Relaxed structures from a DFT study of interstitial O in ScAl7N8 (Cm)

They can include metastable forms and reference structures, such as a clean host or a free molecule. Learned potentials proposed many of the starting structures, and made any amorphous part.

A periodic cell (Al28N32OSc4, charge -1, atomic moments summing to 0.8 μB), relaxed in r2SCAN:
65
Lattice="-5.0116 6.3218 5.4805 5.0116 6.3218 -5.4805 -5.0257 6.3218 -5.484" pbc="T T T"
Al 0.024 11.104 -8.234
Al -2.516 9.508 -7.385
N -0.642 9.539 -7.44
Al -2.534 12.672 -7.397
N -0.642 12.663 -7.376
Al 0.039 6.339 -5.496
Sc -4.976 6.366 -5.514
N 1.993 6.371 -5.489
Al -4.936 9.483 -5.477
N -3.01 9.497 -5.517
N 2.094 9.511 -5.496
Sc 0.012 9.583 -5.519
N -2.934 12.693 -5.526
Al -0.531 12.828 -5.454
N -3.137 15.896 -5.534
Al -2.429 7.922 -4.589
N -0.552 7.869 -4.576
Al 2.578 7.947 -4.573
Al -2.54 11.096 -4.557
N -5.576 8.015 -4.508
N -5.456 10.925 -4.461
N -0.649 11.229 -4.519
Al -2.728 14.337 -4.521
N -5.513 14.385 -4.514
N -5.574 17.377 -4.513
N -3.057 4.767 -2.773
Al 0.055 4.765 -2.818
N 1.939 4.762 -2.789
N -3.039 7.936 -2.773
Al 0.076 7.951 -2.819
N 1.961 7.956 -2.779
Al 0.044 11.141 -2.793
Al -4.971 7.923 -2.726
Al -4.953 11.053 -2.7
N -3.063 11.093 -2.733
Al -5.024 14.284 -2.731
N -3.156 14.287 -2.662
N -0.491 6.365 -2.087
N -0.613 12.679 -1.955
Al -2.378 6.341 -1.936
N -5.624 9.489 -1.905
Al -2.397 9.527 -1.876
N -0.498 9.529 -1.912
Al -7.455 12.682 -1.887
N -5.552 12.666 -1.86
Al -2.503 12.693 -1.861
Al -2.428 3.204 -1.843
N -0.509 3.214 -1.819
Al -7.516 9.519 -1.848
N -2.29 6.184 -0.084
Sc -0.096 6.335 -0.054
N -2.776 9.594 -0.056
O -4.003 7.357 0.003
Sc -4.886 9.367 0.006
Al -0.031 9.562 -0.03
N -7.92 12.68 -0.048
Al -2.451 7.908 0.825
Al -7.45 11.085 0.876
N -5.565 11.136 0.901
Al -2.418 11.118 0.905
Al -2.312 4.668 0.951
N -5.942 8.001 1.118
N -3.048 4.785 2.702
Al -5.023 7.933 2.713
N -3.082 7.921 2.686

A periodic cell (Al56N64OSc8, charge -2), relaxed in r2SCAN:
129
Lattice="-10.0372 -6.3218 -0.0035 10.0372 -6.3218 0.0035 0.0141 -6.3218 10.9645" pbc="T T T"
N -2.987 -9.483 0.009
Al 0.025 -9.483 0.029
N 1.977 -9.483 0.009
N -7.954 -6.344 0.01
Sc 0.019 -6.3 0.011
N 2.084 -6.299 0.014
Al 0.019 -3.161 0.002
Sc 0.019 -0.022 0.011
Sc -5.123 -9.482 0.125
Al -2.498 -11.059 0.934
Al 2.554 -11.091 0.941
Al -2.498 -7.907 0.934
Al 2.554 -7.874 0.941
Al 7.582 -7.928 0.948
N -5.464 -7.632 0.935
N 4.573 -5.011 0.939
Al -2.455 -4.716 0.945
N -0.594 -10.978 0.978
Al -7.403 -7.992 1.011
N -0.594 -7.988 0.978
N 4.437 -7.856 0.986
N -5.6 -4.787 0.982
Al 2.634 -4.65 1.015
N -0.596 -4.637 0.995
N -0.596 -1.684 0.995
O 3.395 -3.16 1.766
Al 0.015 -11.044 2.742
Al -4.995 -7.898 2.725
Al 0.015 -7.922 2.742
Al 5.039 -7.881 2.745
Al -4.998 -4.762 2.741
Al 5.042 -4.746 2.728
N -3.068 -11.086 2.757
N 1.93 -11.033 2.756
Al -10.023 -7.909 2.754
N -3.068 -7.88 2.758
N 1.93 -7.933 2.755
N 6.947 -7.888 2.759
N -8.176 -7.827 2.809
N -3.09 -4.756 2.755
N 1.862 -4.817 2.813
Al 0.015 -4.735 2.757
Al -7.35 -9.483 3.481
N -0.639 -9.483 3.543
N -5.654 -6.317 3.549
N -0.655 -3.161 3.545
Al 2.494 -12.627 3.647
Al -2.539 -9.483 3.644
Al 7.514 -9.483 3.646
Al 2.494 -6.338 3.646
N 4.383 -6.327 3.552
Al -2.448 -12.638 3.658
N -0.547 -12.628 3.674
Al 2.575 -9.483 3.655
N 4.495 -9.483 3.674
Al -2.447 -6.327 3.658
N -0.547 -6.337 3.673
N -5.384 -9.483 3.79
Sc -9.974 -9.483 5.44
N -7.918 -9.483 5.434
Al 0.051 -12.651 5.505
N -2.946 -12.649 5.489
N 2.002 -12.636 5.51
Sc 5.016 -12.645 5.48
N -2.966 -9.483 5.534
Sc -0.015 -9.483 5.476
N 2.067 -9.483 5.482
Al 5.052 -9.482 5.521
N 6.998 -9.483 5.504
N -2.946 -6.316 5.489
Al 0.051 -6.314 5.505
N 2.002 -6.33 5.51
Sc 5.016 -6.321 5.48
Al -4.924 -9.483 5.566
Al 2.578 -14.253 6.407
Al -2.45 -14.219 6.426
Al -2.438 -11.088 6.433
Al 7.587 -11.069 6.43
Al -7.459 -11.034 6.404
Al 2.564 -11.05 6.428
Al -2.438 -7.878 6.433
Al 2.564 -7.916 6.428
N -0.564 -14.147 6.46
N -0.56 -11.17 6.47
N -5.575 -10.977 6.482
N 4.449 -10.968 6.487
N -5.576 -7.989 6.481
N 4.449 -7.997 6.487
N -0.56 -7.795 6.471
N -0.564 -4.819 6.46
N -3.06 -14.236 8.24
Al 0.052 -14.211 8.225
N 1.958 -14.213 8.231
Al -9.986 -11.076 8.221
N -8.079 -11.075 8.227
N -3.062 -11.053 8.234
Al 0.058 -11.081 8.227
N 1.961 -11.085 8.222
N 6.978 -11.052 8.243
Al -4.971 -11.047 8.223
Al -4.971 -7.919 8.223
N -3.062 -7.913 8.234
Al 0.058 -7.885 8.227
N 1.961 -7.881 8.222
Al -4.975 -14.248 8.256
Al 5.062 -11.039 8.259
N -0.59 -12.645 9.023
N -5.632 -9.483 9.01
N -0.59 -6.32 9.023
N -0.519 -15.804 9.143
Al 2.521 -15.805 9.12
N 4.518 -12.665 9.125
N -5.52 -12.622 9.121
Al -2.469 -12.64 9.115
Al 7.568 -12.649 9.119
Al -2.429 -9.483 9.127
N -0.538 -9.483 9.108
Al 2.514 -9.483 9.108
N 4.411 -9.483 9.072
Al -2.447 -15.805 9.163
Al -7.44 -12.648 9.154
Al 2.597 -12.639 9.158
N 1.893 -9.482 10.847
Al 5.125 -12.73 10.947
Al -4.912 -12.557 10.943
Sc -5.001 -9.483 10.943
N 7.067 -12.684 10.956
N -2.97 -12.604 10.953
N -2.932 -9.483 10.952

A periodic cell (Al56N64OSc8), relaxed in r2SCAN:
129
Lattice="-10.0372 -6.3218 -0.0035 10.0372 -6.3218 0.0035 0.0141 -6.3218 10.9645" pbc="T T T"
Sc -5.04 -9.465 0.008
N -2.961 -9.509 -0.002
Al 0.009 -9.485 0.008
N -7.916 -6.309 -0.001
Sc -0.102 -6.303 0.004
N 2.009 -6.316 0.002
Al 5.026 -6.328 0.03
N 6.982 -6.318 0.016
Sc -4.994 -3.207 0.027
N 1.955 -3.161 0.011
N -2.907 -3.112 0.002
Al 0.011 -3.143 0.026
Al -5.513 -6.245 0.068
O -3.807 -5.707 0.274
Al -2.483 -11.069 0.941
Al 2.521 -7.882 0.935
Al 2.518 -4.761 0.942
N -0.59 -10.981 0.986
Al 2.405 -10.993 0.999
Al -2.398 -8.016 0.978
N -0.54 -8.029 1.006
Al -7.554 -7.927 0.974
Al 7.573 -7.887 0.95
N -5.683 -7.823 1.01
N 4.416 -7.826 0.973
N 4.409 -4.83 0.982
Al -2.446 -4.665 0.974
N -0.563 -4.598 1.021
N -0.573 -1.639 0.992
N -5.822 -4.717 1.09
Al -5.008 -7.868 2.742
N -3.098 -7.879 2.736
Al 5.026 -7.884 2.741
Al 5.029 -4.756 2.743
Al 0.003 -14.231 2.765
N -3.096 -11.073 2.753
Al 5.017 -11.065 2.762
Al -0.029 -11.039 2.772
N 1.859 -11.036 2.809
N -8.132 -7.912 2.778
Al 0.036 -7.921 2.761
N 1.937 -7.915 2.765
N 6.941 -7.881 2.758
N -3.096 -4.734 2.771
Al 0.032 -4.707 2.765
N 1.936 -4.718 2.768
N -5.668 -6.315 3.549
N 4.381 -6.317 3.544
Al -2.544 -9.476 3.647
N -0.668 -9.468 3.551
Al -2.451 -6.309 3.649
Al 2.499 -6.318 3.643
N -0.647 -3.149 3.557
Al -2.469 -12.641 3.663
N -0.558 -12.641 3.674
Al 2.482 -12.633 3.651
Al -7.462 -9.478 3.663
N -5.546 -9.474 3.662
Al 2.567 -9.476 3.673
N 4.482 -9.469 3.687
Al 7.507 -9.473 3.654
N -0.531 -6.316 3.658
N -2.972 -12.642 5.486
Al 0.02 -12.643 5.513
N 1.977 -12.643 5.508
Sc 4.999 -12.643 5.487
N -7.972 -9.48 5.482
Al -5 -9.482 5.516
N -3.051 -9.481 5.5
Sc -0.018 -9.479 5.476
N 2.053 -9.479 5.491
Al 5.039 -9.475 5.523
N 6.988 -9.483 5.503
Sc 10.029 -9.486 5.484
N -2.968 -6.323 5.472
Al 0.019 -6.321 5.508
N 1.977 -6.318 5.501
Sc 4.993 -6.322 5.484
Al -2.476 -14.219 6.408
Al 2.555 -14.238 6.431
Al -2.478 -11.072 6.42
Al 7.553 -11.08 6.425
Al -7.491 -11.044 6.425
Al 2.551 -11.045 6.43
Al -2.484 -7.884 6.425
Al 2.54 -7.917 6.428
N -0.592 -14.137 6.461
N -0.594 -11.15 6.464
N -5.607 -10.969 6.482
N 4.432 -10.967 6.478
N -5.602 -7.996 6.48
N 4.421 -7.99 6.484
N -0.601 -7.807 6.466
N -0.602 -4.836 6.465
Al -5.001 -14.233 8.24
N -3.089 -14.246 8.213
Al 0.063 -14.225 8.21
N 1.958 -14.225 8.236
N -8.126 -11.066 8.227
Al -4.991 -11.059 8.247
N -3.075 -11.065 8.244
Al 0.058 -11.072 8.212
N 1.954 -11.069 8.236
N 6.947 -11.054 8.239
Al 5.036 -11.046 8.242
Al -4.998 -7.929 8.247
N -3.085 -7.921 8.238
Al 0.009 -7.89 8.223
N 1.911 -7.896 8.232
Al 0.006 -4.756 8.222
Al -2.407 -12.671 9.001
N -0.544 -12.653 8.969
N 4.389 -9.477 9.042
N -0.633 -6.324 9.03
Al -2.452 -15.807 9.131
N -0.54 -15.803 9.131
Al 2.512 -15.81 9.134
Al -7.51 -12.643 9.083
N -5.613 -12.647 9.125
Al 2.558 -12.645 9.15
Al 7.515 -12.647 9.127
N -5.639 -9.499 9.058
Al -2.432 -9.483 9.143
N -0.519 -9.489 9.137
Al 2.503 -9.479 9.127
N 4.483 -12.646 9.151
N -2.545 -12.775 10.881
Sc -10.007 -12.636 10.948
N 1.934 -15.781 10.961

A periodic cell (Al56N64OSc8, charge +2, atomic moments summing to 1.5 μB), relaxed in r2SCAN:
129
Lattice="-10.0372 -6.3218 -0.0035 10.0372 -6.3218 0.0035 0.0141 -6.3218 10.9645" pbc="T T T"
N -2.928 -9.486 0.008
Al 0.063 -9.515 0
N 1.988 -9.48 0.003
Sc -0.024 -6.322 0.026
Al 5.039 -6.322 0.019
N 6.991 -6.322 0.007
N -2.929 -3.158 0.009
N 1.987 -3.165 0.003
Al 0.063 -3.129 0
N -2.636 -6.322 0.497
Al -2.459 -11.088 0.933
Al 2.551 -7.886 0.942
Al 7.578 -7.878 0.937
Al 2.552 -4.758 0.942
N -0.568 -10.99 0.972
Al 2.532 -11.033 0.966
N -0.502 -8.047 1.025
Al -7.504 -7.934 0.962
N -5.62 -7.827 0.985
N 4.433 -7.814 0.975
N -5.62 -4.817 0.986
N 4.433 -4.829 0.974
N -0.503 -4.596 1.026
N -0.568 -1.654 0.972
Al -2.331 -8.155 1.13
Al -2.332 -4.489 1.131
N -3.075 -11.077 2.743
Al 0.025 -11.052 2.747
Al -10.012 -7.914 2.743
Al -5 -7.881 2.743
Al 5.046 -7.885 2.737
N 6.962 -7.889 2.746
Al -5.001 -4.762 2.744
Al 5.046 -4.759 2.737
N 1.929 -11.048 2.758
N -8.109 -7.918 2.754
N -3.082 -7.904 2.807
Al 0.085 -7.921 2.799
N 1.966 -7.917 2.763
N -3.082 -4.739 2.809
Al 0.084 -4.724 2.8
N 1.966 -4.726 2.763
N -0.637 -9.484 3.54
N -5.649 -6.322 3.531
N 4.404 -6.322 3.534
N -0.638 -3.161 3.54
Al -2.444 -12.644 3.649
Al 2.502 -12.644 3.641
N -5.538 -9.477 3.647
Al 2.53 -6.322 3.645
N -0.527 -12.644 3.66
Al -7.451 -9.476 3.659
Al -2.521 -9.517 3.68
Al 2.586 -9.488 3.662
N 4.499 -9.488 3.651
Al 7.516 -9.448 3.683
Al -2.427 -6.322 3.692
N -0.514 -6.322 3.663
N -2.96 -12.644 5.468
Al 0.033 -12.643 5.507
N 1.982 -12.644 5.493
Sc 4.999 -12.644 5.479
N -7.982 -9.471 5.469
Al -5.002 -9.473 5.497
N -3.046 -9.475 5.498
Sc -0.011 -9.487 5.485
N 2.054 -9.494 5.473
Al 5.035 -9.492 5.5
N 6.992 -9.491 5.502
Sc 10.028 -9.477 5.488
N -2.962 -6.322 5.489
Al 0.038 -6.322 5.518
N 1.983 -6.322 5.49
Sc 5 -6.322 5.472
Al -2.475 -14.226 6.38
Al 2.546 -14.233 6.427
Al -2.475 -11.062 6.381
Al 2.546 -11.054 6.426
Al 7.56 -11.082 6.435
Al -7.498 -11.04 6.401
N -5.62 -10.96 6.435
N 4.417 -8.006 6.438
Al -2.478 -7.885 6.432
Al 2.539 -7.926 6.404
N -0.596 -14.124 6.477
N -0.596 -11.163 6.476
N 4.43 -10.972 6.472
N -5.607 -7.993 6.468
N -0.595 -7.809 6.465
N -0.594 -4.833 6.463
N -3.106 -14.268 8.182
Al 0.032 -14.21 8.231
N 1.929 -14.201 8.239
N -8.125 -11.055 8.208
Al 0.032 -11.077 8.231
N 1.93 -11.087 8.239
Al -5.026 -11.03 8.186
N -3.106 -11.02 8.183
Al 5.049 -11.049 8.228
N 6.961 -11.048 8.248
Al -4.988 -7.916 8.225
N -3.076 -7.918 8.245
Al 0.016 -7.892 8.219
N 1.913 -7.911 8.211
Al 5.011 -7.936 8.189
Al 0.016 -4.751 8.218
Al -2.512 -12.644 8.835
Al -7.52 -12.644 9.031
N -5.633 -12.644 9.025
N -5.647 -9.483 9.02
N 4.391 -9.482 9.024
N -0.608 -6.322 9.037
Al -2.432 -15.807 9.13
N -0.524 -15.798 9.143
Al 2.508 -15.798 9.108
N -0.676 -12.644 9.057
Al 2.584 -12.644 9.137
N 4.496 -12.644 9.142
Al 7.537 -12.644 9.126
Al -2.432 -9.481 9.13
N -0.524 -9.49 9.143
Al 2.508 -9.49 9.108
O -3.516 -12.644 10.462
Sc -9.958 -12.644 10.945
N -7.833 -12.644 10.934
Al -5.483 -12.644 10.9
Sc -5.002 -9.483 10.947
N 2.049 -12.644 10.963
Sc 5.036 -9.482 10.95

A periodic cell (Al56N64OSc8, charge -1, atomic moments summing to 0.8 μB), relaxed in r2SCAN:
129
Lattice="-10.0372 -6.3218 -0.0035 10.0372 -6.3218 0.0035 0.0141 -6.3218 10.9645" pbc="T T T"
N -2.976 -9.509 0.013
Al -0.008 -9.488 0.015
Sc -5.053 -9.44 0.019
N -7.955 -6.3 -0.003
Sc -0.127 -6.332 0
N 2.019 -6.324 0.007
Al 5.015 -6.34 0.039
N 6.977 -6.304 0.019
Sc -4.936 -3.286 0.043
Al -0.014 -3.142 0.027
N 1.956 -3.149 0.016
Al -5.523 -6.169 0.064
Al -2.502 -4.756 0.847
Al -2.496 -11.066 0.949
Al 2.529 -7.896 0.933
Al 2.507 -4.761 0.938
N -0.602 -10.986 1
Al 2.333 -10.984 1.019
N -0.522 -8.067 1.048
Al -2.391 -8.016 0.997
Al -7.559 -7.904 0.972
Al 7.579 -7.874 0.953
N -5.676 -7.769 1.007
N 4.424 -7.849 0.972
N 4.404 -4.822 0.983
N -0.566 -4.605 1
N -0.563 -1.625 1.002
N -5.932 -4.689 1.173
Al -5.018 -7.861 2.747
Al 5.018 -7.89 2.738
N -3.126 -4.758 2.715
Al 5.022 -4.756 2.744
Al 0.015 -4.712 2.738
N -3.103 -11.078 2.763
Al 4.988 -11.069 2.776
Al -0.06 -11.044 2.792
N 1.815 -11.038 2.845
N -8.137 -7.911 2.783
N -3.112 -7.893 2.754
Al 0.04 -7.93 2.78
N 1.942 -7.921 2.777
N 6.934 -7.882 2.759
Al 10.034 -7.914 2.771
N 1.927 -4.72 2.768
N 4.377 -6.318 3.548
N -0.66 -3.16 3.547
N -0.684 -9.47 3.573
Al 7.491 -9.495 3.618
N -5.682 -6.321 3.576
Al -2.466 -6.308 3.629
Al 2.495 -6.316 3.644
Al -2.482 -12.652 3.672
N -0.573 -12.654 3.685
Al 2.469 -12.632 3.662
Al -7.472 -9.479 3.663
N -5.557 -9.475 3.665
Al -2.558 -9.478 3.661
Al 2.566 -9.483 3.68
N 4.478 -9.467 3.706
N -0.541 -6.316 3.657
N -2.981 -12.643 5.492
Al 0.012 -12.647 5.52
N 1.968 -12.646 5.519
Sc 4.995 -12.647 5.503
N -7.984 -9.481 5.482
Al -5.008 -9.485 5.527
N -3.064 -9.482 5.508
Sc -0.016 -9.475 5.484
N 2.053 -9.477 5.5
Al 5.038 -9.473 5.53
N 6.986 -9.481 5.494
Sc 10.014 -9.488 5.474
N -2.974 -6.316 5.463
Al 0.009 -6.314 5.504
N 1.971 -6.315 5.504
Sc 4.986 -6.317 5.494
Al -2.487 -14.214 6.425
Al 2.546 -14.243 6.439
Al -2.478 -11.075 6.427
Al 7.542 -11.075 6.423
Al -7.497 -11.04 6.435
Al 2.548 -11.044 6.436
Al -2.494 -7.879 6.419
Al 2.537 -7.914 6.433
N -0.601 -14.144 6.461
N -0.593 -11.147 6.454
N -5.613 -10.968 6.499
N 4.429 -10.965 6.485
N -5.613 -8.001 6.492
N 4.417 -7.99 6.487
N -0.613 -7.799 6.459
N -0.613 -4.832 6.464
Al -5.016 -14.222 8.248
N -3.102 -14.225 8.235
Al 0.052 -14.219 8.212
N 1.952 -14.23 8.241
N -8.148 -11.058 8.228
N -3.063 -11.058 8.232
Al 0.061 -11.066 8.205
N 1.958 -11.064 8.239
Al 10.025 -11.068 8.226
N 6.938 -11.042 8.24
N -3.094 -7.909 8.226
Al -0.003 -7.884 8.215
N 1.892 -7.897 8.226
Al -4.982 -11.072 8.28
Al 5.027 -11.043 8.251
Al -5.006 -7.938 8.263
N -0.528 -12.638 8.942
N 4.383 -9.473 9.05
N -0.649 -6.318 9.02
Al -2.471 -15.79 9.145
N -0.562 -15.797 9.137
Al 2.51 -15.813 9.148
N -5.673 -12.661 9.101
Al -2.414 -12.651 9.083
Al -7.542 -12.642 9.08
Al 7.5 -12.641 9.128
N -5.642 -9.505 9.08
Al -2.429 -9.47 9.135
N -0.513 -9.48 9.121
Al 2.494 -9.473 9.132
Al 2.549 -12.647 9.157
N 4.478 -12.646 9.154
N -2.338 -12.83 10.931
O -4.002 -11.604 10.907
N -2.828 -9.375 10.948
N 1.901 -15.779 10.958
Sc 10.041 -12.633 10.95

A periodic cell (Al56N64OSc8, charge +1, atomic moments summing to 0.7 μB), relaxed in r2SCAN:
129
Lattice="-10.0372 -6.3218 -0.0035 10.0372 -6.3218 0.0035 0.0141 -6.3218 10.9645" pbc="T T T"
N -2.924 -9.478 0.013
Al 0.063 -9.506 0.019
N 1.993 -9.484 0.007
Sc -0.018 -6.322 0.03
N 2.052 -6.322 0.003
Al 5.044 -6.322 0.026
N 6.997 -6.322 0.014
N -2.925 -3.165 0.013
N 1.993 -3.16 0.007
Al 0.063 -3.138 0.018
N -2.652 -6.322 0.514
Al -2.456 -11.076 0.94
Al 2.553 -7.889 0.946
Al 7.581 -7.889 0.943
Al 2.553 -4.755 0.946
N -0.568 -10.989 0.982
Al 2.538 -11.044 0.964
N -0.488 -8.038 1.025
Al -7.499 -7.922 0.96
N -5.62 -7.82 0.987
N 4.44 -7.818 0.978
N -5.621 -4.824 0.987
N 4.44 -4.826 0.978
N -0.488 -4.605 1.025
N -0.568 -1.655 0.982
Al -2.331 -8.102 1.112
Al -2.331 -4.541 1.111
Al -4.986 -11.078 2.738
N -3.071 -11.077 2.749
Al -4.985 -7.88 2.742
Al 5.051 -7.888 2.741
Al -4.984 -4.763 2.741
Al 0.029 -11.049 2.755
N 1.933 -11.05 2.76
Al -10.008 -7.916 2.751
N -8.104 -7.916 2.756
N -3.073 -7.912 2.816
Al 0.082 -7.929 2.791
N 1.971 -7.919 2.769
N 6.966 -7.889 2.753
N -3.073 -4.731 2.816
Al 0.081 -4.714 2.791
N 1.971 -4.725 2.769
N -5.641 -6.322 3.534
N 4.407 -6.322 3.537
Al 2.51 -12.644 3.642
N -5.535 -9.475 3.649
N -0.626 -9.489 3.556
Al 2.53 -6.322 3.647
N -0.626 -3.154 3.556
Al -2.439 -12.644 3.651
N -0.523 -12.643 3.666
Al -7.446 -9.475 3.659
Al -2.509 -9.507 3.679
Al 2.591 -9.49 3.663
N 4.503 -9.49 3.652
Al 7.528 -9.458 3.682
Al -2.427 -6.322 3.687
N -0.51 -6.322 3.665
Sc -0.001 -15.797 5.492
N -2.955 -12.644 5.469
Al 0.037 -12.644 5.512
N 1.989 -12.644 5.497
Sc 5.009 -12.644 5.481
N -7.972 -9.47 5.473
Al -4.993 -9.473 5.498
N -3.04 -9.477 5.501
Sc -0.001 -9.49 5.492
N 2.064 -9.496 5.477
Al 5.044 -9.493 5.501
N 6.997 -9.489 5.504
N -2.958 -6.322 5.495
Al 0.034 -6.322 5.518
N 1.985 -6.322 5.495
Sc 5.007 -6.322 5.474
Al -2.469 -14.226 6.386
Al 2.552 -14.233 6.432
Al -2.469 -11.062 6.386
Al 2.552 -11.055 6.432
Al 7.565 -11.079 6.436
Al -7.494 -11.04 6.406
N -5.617 -10.959 6.435
N 4.42 -8.007 6.438
Al -2.472 -7.887 6.433
Al 2.543 -7.926 6.409
N -0.588 -14.123 6.482
N -0.588 -11.164 6.481
N 4.436 -10.973 6.476
N -5.602 -7.992 6.473
N -0.591 -7.811 6.467
N -0.592 -4.832 6.467
N -3.103 -14.27 8.175
Al 0.027 -14.206 8.24
N 1.931 -14.201 8.245
N -8.124 -11.054 8.211
Al 0.027 -11.082 8.24
N 1.931 -11.087 8.245
Al -5.02 -11.031 8.187
N -3.103 -11.018 8.175
Al 5.054 -11.048 8.233
Al -4.983 -7.918 8.23
N -3.073 -7.918 8.249
Al 0.016 -7.894 8.223
N 1.913 -7.912 8.215
Al 5.017 -7.935 8.19
Al 0.016 -4.75 8.222
N 6.965 -11.048 8.253
Al -2.536 -12.644 8.87
Al -7.522 -12.644 9.046
N -5.643 -12.644 9.015
N -5.643 -9.484 9.024
N 4.394 -9.482 9.028
N -0.609 -6.322 9.037
Al -2.431 -15.8 9.135
Al 2.51 -15.801 9.116
N -0.687 -12.644 9.06
Al 2.588 -12.644 9.144
N 4.501 -12.644 9.146
Al 7.539 -12.644 9.13
Al -2.431 -9.488 9.135
N -0.521 -9.489 9.15
Al 2.51 -9.487 9.116
N -0.521 -15.798 9.15
O -3.557 -12.644 10.432
N -7.861 -12.644 10.937
Al -5.401 -12.644 10.891
Sc -4.994 -15.795 10.953
Sc -9.972 -12.644 10.951
Sc -4.995 -9.492 10.954

A periodic cell (Al56N64OSc8, charge -2), relaxed in r2SCAN:
129
Lattice="-10.0372 -6.3218 -0.0035 10.0372 -6.3218 0.0035 0.0141 -6.3218 10.9645" pbc="T T T"
N -2.953 -9.521 0.021
Al 0.041 -9.524 0.03
N 1.941 -9.494 0.002
Sc -5.028 -9.447 0.011
Sc -0.191 -6.372 0.023
N 2.028 -6.339 0.013
Al 5.02 -6.344 0.043
N 6.987 -6.308 0.019
Sc -4.949 -3.286 0.015
Al 0.001 -3.154 0.027
N 1.975 -3.15 0.015
N -2.338 -6.517 0.063
Al -2.533 -4.79 0.768
Al -2.479 -11.075 0.95
Al 2.534 -7.9 0.939
Al 2.512 -4.774 0.933
N -0.59 -11.015 1.007
Al 2.408 -11.034 1.009
Al -2.328 -8.026 1.002
Al -7.517 -7.895 0.953
Al 7.592 -7.879 0.954
N -5.626 -7.757 0.983
N 4.428 -7.839 0.99
N 4.419 -4.822 0.989
N -0.559 -4.604 0.991
N -0.552 -1.637 1.007
N -0.454 -8.138 1.084
N -5.846 -4.77 1.155
Al -4.984 -7.872 2.736
Al 5.033 -7.893 2.744
N -3.118 -4.771 2.682
Al 5.042 -4.762 2.749
Al 0.026 -4.721 2.721
N -3.081 -11.091 2.765
Al -0.025 -11.062 2.787
N 1.855 -11.053 2.831
Al 5.01 -11.087 2.775
Al 0.079 -7.955 2.797
N -8.105 -7.924 2.772
N -3.08 -7.917 2.763
N 1.977 -7.927 2.797
N 6.949 -7.889 2.758
N 1.944 -4.732 2.77
Al 0.023 -1.608 2.762
N -0.643 -3.172 3.548
N -0.652 -9.499 3.59
Al 7.506 -9.508 3.603
N -5.659 -6.34 3.577
Al -2.444 -6.32 3.607
N 4.405 -6.318 3.568
Al -2.457 -12.666 3.67
N -0.545 -12.671 3.683
Al 2.495 -12.649 3.658
Al -7.449 -9.493 3.662
N -5.535 -9.482 3.667
Al -2.529 -9.492 3.662
Al 2.588 -9.496 3.681
N 4.498 -9.485 3.698
N -0.518 -6.327 3.653
Al 2.523 -6.32 3.655
N -2.952 -6.314 5.45
N -2.951 -12.652 5.486
Al 0.035 -12.661 5.519
N 1.989 -12.661 5.515
Sc -5.022 -12.632 5.518
N -7.959 -9.495 5.486
Al -4.985 -9.504 5.544
N -3.04 -9.483 5.497
Sc 0.012 -9.48 5.494
N 2.078 -9.491 5.498
Al 5.057 -9.489 5.521
N 7.003 -9.486 5.491
Sc -5.019 -6.335 5.494
Al 0.027 -6.316 5.503
N 1.991 -6.319 5.513
Sc -0.002 -3.173 5.473
Al 2.562 -14.252 6.442
Al -2.471 -14.211 6.446
N -0.554 -11.158 6.441
Al -2.439 -11.079 6.406
Al 2.558 -11.059 6.441
Al 7.557 -11.076 6.422
Al -2.479 -7.881 6.41
Al 2.556 -7.924 6.433
N -0.585 -14.154 6.466
Al -7.455 -11.048 6.455
N -5.575 -10.974 6.544
N 4.442 -10.979 6.481
N -5.597 -8.004 6.483
N 4.434 -8.012 6.469
N -0.601 -7.799 6.454
N -0.601 -4.835 6.463
Al 0.045 -14.207 8.229
N 1.948 -14.231 8.239
N -8.144 -11.066 8.231
Al 0.049 -11.083 8.217
N 1.958 -11.079 8.239
Al 5.038 -11.056 8.249
Al 10.036 -11.069 8.227
N -2.992 -11.032 8.17
N 6.95 -11.04 8.24
N -3.084 -7.899 8.216
Al 0.001 -7.89 8.212
N 1.889 -7.919 8.216
Al 5.023 -7.93 8.237
N -3.1 -14.217 8.258
Al -4.997 -7.936 8.255
Al -4.901 -11.089 8.403
N -0.556 -12.639 8.957
N 4.386 -9.497 9.044
N -0.642 -6.321 9.014
Al 2.52 -15.817 9.139
Al -7.549 -12.663 9.079
N -5.711 -12.728 9.051
Al 7.509 -12.641 9.128
N -5.653 -9.476 9.056
Al -2.419 -9.469 9.126
N -0.5 -9.477 9.121
Al 2.498 -9.487 9.128
Al -2.452 -15.783 9.158
N -0.541 -15.804 9.15
Al 2.548 -12.656 9.17
Al -2.478 -12.608 9.192
N 4.485 -12.65 9.154
O -4.087 -11.419 10.4
Al -5.368 -12.493 10.95
N -2.826 -9.363 10.947
Sc 0.004 -6.329 10.946
N -7.959 -12.637 10.955
